Relaxed structures: Ti3SiC2 on In2AsP(001)

The contact is strained to fit the semiconductor's face, in one or more orientations, and the learned potential PET-MAD chose the terminations. DFT then relaxed each cell, with the semiconductor's middle held.

A periodic cell with two interfaces (As30C56In55P32Si14Ti85), relaxed in r2SCAN:
272
Lattice="4.2473 4.2479 0 -12.742 12.7437 0 -1.2289 0.0993 44.6745" pbc="T T T"
As -2.124 4.248 1.5
As 2.124 4.248 1.5
As -6.371 8.496 1.5
As -2.124 8.496 1.5
As -10.618 12.744 1.5
As -6.371 12.744 1.5
In -2.124 2.124 3.049
In -6.371 6.372 3.049
In -2.124 6.372 3.049
In -10.618 10.62 3.049
In -6.371 10.62 3.049
In -10.618 14.868 3.049
P 0 2.124 4.501
P -4.247 6.372 4.501
P 0 6.372 4.501
P -8.495 10.62 4.501
P -4.247 10.62 4.501
P -8.495 14.868 4.501
In -4.247 4.248 5.954
In 0 4.248 5.954
In -8.495 8.496 5.954
In -4.247 8.496 5.954
In -12.742 12.744 5.954
In -8.495 12.744 5.954
As -2.124 4.248 7.501
As 2.124 4.248 7.501
As -6.371 8.496 7.501
As -2.124 8.496 7.501
As -10.618 12.744 7.501
As -6.371 12.744 7.501
In -10.609 10.606 9.012
In -6.373 10.617 8.975
In -2.188 2.15 9.056
In -6.321 6.35 9.072
In -2.127 6.388 9.143
In -10.606 14.855 9.088
P -8.483 10.282 10.393
P -4.292 10.636 10.405
P -0.025 2.06 10.501
P -8.428 14.796 10.502
P 0.028 6.759 10.59
P -4.29 6.243 10.671
In 0.184 4.427 11.392
In -8.406 12.457 11.512
In -4.461 8.504 11.793
In -8.45 8.294 12.119
In -4.311 4.532 12.825
In -0.205 1.514 13.036
In -8.106 15.336 12.997
As 1.956 3.782 13.372
As -10.166 12.892 13.428
As -6.539 12.863 13.366
As -1.455 4.106 13.458
As -2.165 6.732 13.477
P -6.363 8.787 13.549
As -2.852 9.728 13.496
Ti 0.178 3.102 15.423
Ti -4.628 9.107 15.437
Ti -10.717 10.37 15.393
Ti -8.593 12.446 15.444
Ti -9.573 15.17 15.409
Ti -2.864 3.671 15.487
Ti 2.327 5.207 15.481
Ti -0.732 5.789 15.467
Ti -3.73 6.401 15.499
Ti -6.768 7.012 15.462
Ti -1.617 8.515 15.451
Ti -7.645 9.706 15.473
Ti -5.56 11.844 15.475
Ti -11.64 13.048 15.476
C -9.396 9.235 16.511
C -4.225 10.743 16.549
C -7.25 11.358 16.531
C -8.178 14.091 16.495
C -11.233 14.696 16.527
C -9.125 16.816 16.519
C -1.512 2.595 16.569
C 0.619 4.697 16.559
C -2.429 5.299 16.582
C -5.46 5.908 16.563
C -0.308 7.417 16.575
C -3.323 8.021 16.579
C -6.368 8.651 16.608
C -10.309 11.973 16.57
Ti -0.195 1.461 17.862
Ti 1.922 3.579 17.857
Ti -1.098 4.191 17.888
Ti -4.154 4.796 17.897
Ti 1.018 6.316 17.885
Ti -2.015 6.925 17.893
Ti -5.051 7.526 17.886
Ti -8.085 8.129 17.885
Ti -2.925 9.649 17.875
Ti -5.949 10.253 17.882
Ti -8.996 10.858 17.866
Ti -6.869 12.994 17.852
Ti -9.903 13.592 17.857
Ti -7.782 15.71 17.855
C -10.707 10.362 19.137
C -8.582 12.487 19.138
C -11.617 13.091 19.142
C -9.493 15.216 19.141
C 0.215 3.08 19.151
C -2.821 3.692 19.17
C 2.339 5.205 19.155
C -0.695 5.814 19.173
C -3.737 6.422 19.18
C -6.771 7.028 19.17
C -1.61 8.545 19.173
C -4.644 9.15 19.172
C -7.678 9.759 19.159
C -5.555 11.884 19.156
Ti -1.488 2.587 20.291
Ti 0.63 4.708 20.291
Ti -2.408 5.323 20.308
Ti -5.449 5.93 20.302
Ti -0.283 7.446 20.303
Ti -3.322 8.056 20.302
Ti -6.361 8.661 20.306
Ti -9.392 9.266 20.288
Ti -4.242 10.787 20.3
Ti -7.267 11.39 20.286
Ti -10.289 11.992 20.272
Ti -8.165 14.117 20.269
Ti -11.196 14.722 20.276
Ti -9.074 16.845 20.275
Si -0.148 1.52 22.349
Si 1.973 3.642 22.353
Si -1.066 4.262 22.367
Si -4.118 4.848 22.368
Si 1.06 6.371 22.359
Si -1.968 7.003 22.367
Si -5.023 7.592 22.372
Si -8.069 8.19 22.37
Si -2.909 9.72 22.37
Si -5.934 10.317 22.37
Si -8.952 10.906 22.363
Si -11.967 11.524 22.354
Si -6.828 13.038 22.365
Si -9.84 13.645 22.352
Ti -1.49 2.593 24.408
Ti 0.637 4.718 24.41
Ti -2.408 5.324 24.431
Ti -5.452 5.921 24.448
Ti -0.283 7.445 24.435
Ti -3.333 8.045 24.438
Ti -6.367 8.653 24.433
Ti -9.389 9.259 24.446
Ti -4.244 10.773 24.436
Ti -7.266 11.383 24.438
Ti -10.28 11.987 24.444
Ti -8.156 14.113 24.448
Ti -11.191 14.724 24.419
Ti -9.063 16.849 24.416
C 0.228 3.088 25.54
C 2.352 5.21 25.543
C -2.817 3.692 25.554
C -0.693 5.813 25.555
C -3.74 6.409 25.572
C -6.778 7.014 25.573
C -1.612 8.535 25.568
C -4.659 9.135 25.575
C -7.687 9.749 25.578
C -10.703 10.36 25.587
C -5.566 11.872 25.578
C -8.579 12.482 25.582
C -11.602 13.094 25.558
C -9.479 15.219 25.557
Ti -0.177 1.464 26.818
Ti 1.954 3.593 26.825
Ti -1.097 4.197 26.834
Ti 1.033 6.312 26.831
Ti -4.139 4.791 26.871
Ti -2.02 6.904 26.859
Ti -5.071 7.503 26.864
Ti -8.088 8.118 26.863
Ti -2.942 9.625 26.862
Ti -5.983 10.234 26.853
Ti -8.992 10.865 26.878
Ti -12.015 11.475 26.861
Ti -6.88 12.981 26.875
Ti -9.884 13.593 26.857
C -1.493 2.572 28.113
C -4.271 10.736 28.104
C -13.323 12.621 28.123
C -11.187 14.7 28.129
C 0.652 4.688 28.154
C -2.41 5.295 28.162
C -5.476 5.879 28.209
C -0.286 7.397 28.175
C -3.344 7.991 28.154
C -6.399 8.594 28.181
C -9.395 9.246 28.212
C -7.294 11.346 28.226
C -10.302 11.981 28.196
C -8.183 14.104 28.21
Ti 0.234 3.049 29.2
Ti -4.694 9.093 29.249
Ti -5.556 11.801 29.236
Ti -2.813 3.664 29.258
Ti 2.346 5.217 29.263
Ti -0.674 5.777 29.279
Ti -3.748 6.393 29.327
Ti -6.835 6.936 29.321
Ti -1.649 8.457 29.279
Ti -7.71 9.722 29.32
Ti -10.699 10.35 29.299
Ti -11.62 13.088 29.259
Ti -9.491 15.249 29.25
Ti -8.632 12.485 29.362
P -5.318 7.533 31.125
P -10.199 13.941 31.097
P -1.162 2.827 31.151
P 1.046 6.308 31.213
P -2.042 6.673 31.203
P -9.032 10.639 31.222
P -4.552 10.779 31.192
In -4.435 4.646 31.726
Ti -3.317 8.724 31.707
In -6.593 12.829 31.711
In -9.504 16.634 31.886
In -1.091 4.705 32.974
In -9.77 12.388 33.052
In -5.618 8.898 33.365
As 1.239 4.316 34.054
As -8.026 8.648 34.091
As -12.111 12.71 34.11
As -3.422 4.425 34.169
As -7.461 12.781 34.206
As -3.113 8.723 34.265
In 0.881 2.214 35.641
In 0.926 6.413 35.667
In -3.36 6.549 35.73
In -3.346 10.897 35.744
In -7.619 14.938 35.737
In -7.596 10.617 35.754
P -1.229 2.223 37.174
P -5.476 6.471 37.174
P -1.229 6.471 37.174
P -9.724 10.719 37.174
P -5.476 10.719 37.174
P -9.724 14.967 37.174
In -1.229 4.347 38.627
In 3.018 4.347 38.627
In -5.476 8.595 38.627
In -1.229 8.595 38.627
In -9.724 12.843 38.627
In -5.476 12.843 38.627
As -3.353 4.347 40.174
As 0.895 4.347 40.174
As -7.6 8.595 40.174
As -3.353 8.595 40.174
As -11.847 12.843 40.174
As -7.6 12.843 40.174
In 0.895 2.223 41.722
In -3.353 6.471 41.722
In 0.895 6.471 41.722
In -7.6 10.719 41.722
In -3.353 10.719 41.722
In -7.6 14.967 41.722
P -1.229 2.223 43.175
P -5.476 6.471 43.175
P -1.229 6.471 43.175
P -9.724 10.719 43.175
P -5.476 10.719 43.175
P -9.724 14.967 43.175
In -1.229 4.347 44.628
In 3.018 4.347 44.628
In -5.476 8.595 44.628
In -1.229 8.595 44.628
In -9.724 12.843 44.628
In -5.476 12.843 44.628

A periodic cell with two interfaces (As25C48In45P28Si12Ti73), relaxed in r2SCAN:
231
Lattice="4.2473 4.2479 0 -12.742 8.4958 0 -0.9532 -0.8102 44.8424" pbc="T T T"
As -6.371 4.248 1.5
As -2.124 4.248 1.5
As 2.124 4.248 1.5
As -10.618 8.496 1.5
As -6.371 8.496 1.5
In -2.124 2.124 3.049
In -6.371 6.372 3.049
In -2.124 6.372 3.049
In -10.618 10.62 3.049
In -6.371 10.62 3.049
P 0 2.124 4.501
P -8.495 6.372 4.501
P -4.247 6.372 4.501
P 0 6.372 4.501
P -8.495 10.62 4.501
In -4.247 4.248 5.954
In 0 4.248 5.954
In -12.742 8.496 5.954
In -8.495 8.496 5.954
In -4.247 8.496 5.954
As -6.371 4.248 7.501
As -2.124 4.248 7.501
As 2.124 4.248 7.501
As -10.618 8.496 7.501
As -6.371 8.496 7.501
In -2.115 2.115 9
In 2.052 2.126 8.983
In -6.264 10.598 9.037
In -2.207 6.385 9.076
In -6.376 6.386 9.165
P -8.513 10.673 10.28
P 0.022 6.331 10.41
P -0.025 2.099 10.493
P -8.529 6.198 10.685
P -4.229 6.546 10.694
In -8.685 8.545 11.62
In -4.159 4.257 11.791
In -0.02 4.245 11.907
In -12.802 8.422 11.872
In -4.07 8.497 12.786
As -2.137 4.069 13.524
As 2.103 4.077 13.502
As -6.863 8.554 13.492
As -10.529 9.394 13.457
P -6.194 6.167 13.64
As -1.425 7.268 13.575
P -7.128 11.271 13.669
Ti -0.33 0.104 15.475
Ti 1.741 2.237 15.525
Ti -3.919 3.663 15.517
Ti -6.774 4.384 15.502
Ti -4.633 6.472 15.545
Ti -5.35 9.334 15.533
Ti -8.148 9.985 15.53
Ti -1.09 2.937 15.567
Ti 1.047 5.068 15.565
Ti -1.8 5.777 15.563
Ti -7.469 7.176 15.597
Ti -10.257 7.88 15.62
C -1.557 1.281 16.635
C 0.561 3.44 16.65
C -5.112 4.841 16.647
C -0.153 6.271 16.649
C -9.345 11.214 16.611
C -2.264 4.105 16.692
C -7.951 5.534 16.677
C -2.973 6.966 16.657
C -5.805 7.667 16.661
C -8.629 8.378 16.72
C -11.469 9.073 16.67
C -6.528 10.475 16.708
Ti 0.091 1.77 17.987
Ti -2.743 2.477 17.983
Ti -5.577 3.194 17.971
Ti 2.219 3.89 17.972
Ti -0.617 4.602 17.992
Ti -3.455 5.311 17.984
Ti -6.288 6.008 17.993
Ti -9.119 6.716 18.015
Ti -11.95 7.435 17.992
Ti -4.158 8.138 17.987
Ti -6.992 8.847 18.009
Ti -9.82 9.563 17.992
C -0.388 0.122 19.272
C 1.735 2.249 19.271
C -1.094 2.952 19.276
C -3.927 3.66 19.27
C -6.761 4.365 19.277
C 1.03 5.075 19.276
C -1.805 5.785 19.273
C -4.632 6.486 19.277
C -7.466 7.194 19.297
C -10.301 7.911 19.286
C -5.341 9.317 19.299
C -8.174 10.032 19.283
Ti -1.575 1.308 20.427
Ti 0.551 3.437 20.43
Ti -2.281 4.138 20.428
Ti -5.112 4.837 20.429
Ti -7.941 5.544 20.442
Ti -0.156 6.262 20.423
Ti -2.988 6.965 20.428
Ti -5.819 7.669 20.442
Ti -8.653 8.388 20.443
Ti -11.487 9.099 20.428
Ti -6.531 10.51 20.443
Ti -9.363 11.22 20.426
Si 0.074 1.795 22.505
Si -2.764 2.493 22.511
Si -5.595 3.203 22.513
Si 2.178 3.911 22.512
Si -0.646 4.622 22.508
Si -3.474 5.319 22.513
Si -6.288 6.02 22.517
Si -9.128 6.744 22.513
Si -11.968 7.45 22.513
Si -4.173 8.14 22.513
Si -7.027 8.862 22.518
Si -9.841 9.573 22.51
Ti -1.577 1.311 24.579
Ti 0.546 3.432 24.578
Ti -2.285 4.139 24.6
Ti -5.112 4.839 24.594
Ti -7.945 5.55 24.59
Ti -0.164 6.261 24.602
Ti -2.993 6.967 24.591
Ti -5.822 7.672 24.59
Ti -8.656 8.38 24.588
Ti -11.483 9.091 24.571
Ti -6.531 10.506 24.582
Ti -9.359 11.215 24.572
C -0.384 0.12 25.724
C 1.736 2.245 25.725
C -1.1 2.956 25.748
C -6.76 4.358 25.745
C 1.025 5.082 25.743
C -4.637 6.484 25.75
C -7.47 7.195 25.743
C -10.298 7.903 25.74
C -5.345 9.317 25.742
C -8.175 10.031 25.735
C -3.932 3.659 25.754
C -1.807 5.784 25.755
Ti 0.09 1.774 27.008
Ti 2.21 3.896 26.998
Ti -6.287 6.014 27.023
Ti -9.126 6.723 27.036
Ti -11.937 7.425 27.026
Ti -4.16 8.127 27.032
Ti -6.996 8.851 27.034
Ti -9.823 9.543 27.023
Ti -2.746 2.489 27.051
Ti -5.58 3.169 27.054
Ti -0.625 4.609 27.054
Ti -3.45 5.306 27.058
C -1.542 1.304 28.289
C 0.565 3.435 28.312
C -7.938 5.532 28.342
C -5.83 7.655 28.332
C -9.343 11.193 28.341
C -2.265 4.126 28.405
C -5.102 4.829 28.368
C -0.141 6.247 28.386
C -2.996 6.948 28.372
C -8.659 8.383 28.366
C -11.466 9.071 28.357
C -6.512 10.503 28.37
Ti -0.404 0.128 29.405
Ti 1.74 2.229 29.406
Ti -7.461 7.177 29.447
Ti -1.029 2.949 29.514
Ti -3.924 3.667 29.505
Ti -6.735 4.342 29.458
Ti 1.083 5.058 29.482
Ti -4.642 6.493 29.496
Ti -5.34 9.291 29.472
Ti -8.171 10.014 29.468
Ti -1.801 5.768 29.573
Ti -10.261 7.889 29.556
P -3.613 5.297 31.345
P -1.382 1.276 31.417
P -0.442 4.721 31.353
P -6.776 5.842 31.426
P -8.992 6.443 31.395
P -9.886 9.88 31.456
Ti 1.619 3.598 31.942
In -12.199 7.558 31.857
In -5.415 3.236 32.173
In -4.952 7.834 32.186
In -1.094 3.111 33.296
In -9.226 8.089 33.348
As -3.047 7.682 34.138
As -3.422 3.383 34.304
As -6.877 7.8 34.327
As 1.328 3.386 34.434
As -11.582 7.689 34.393
In -7.293 5.56 35.78
In -3.102 5.583 35.803
In -3.106 1.337 35.907
In 1.156 1.304 35.95
In -7.299 9.789 35.934
P -0.953 1.314 37.341
P -9.448 5.562 37.341
P -5.201 5.562 37.341
P -0.953 5.562 37.341
P -9.448 9.81 37.341
In -5.201 3.438 38.795
In -0.953 3.438 38.795
In 3.294 3.438 38.795
In -9.448 7.686 38.795
In -5.201 7.686 38.795
As -3.077 3.438 40.342
As 1.17 3.438 40.342
As -11.572 7.686 40.342
As -7.324 7.686 40.342
As -3.077 7.686 40.342
In -3.077 1.314 41.89
In 1.17 1.314 41.89
In -7.324 5.562 41.89
In -3.077 5.562 41.89
In -7.324 9.81 41.89
P -0.953 1.314 43.342
P -9.448 5.562 43.342
P -5.201 5.562 43.342
P -0.953 5.562 43.342
P -9.448 9.81 43.342
In -5.201 3.438 44.796
In -0.953 3.438 44.796
In 3.294 3.438 44.796
In -9.448 7.686 44.796
In -5.201 7.686 44.796
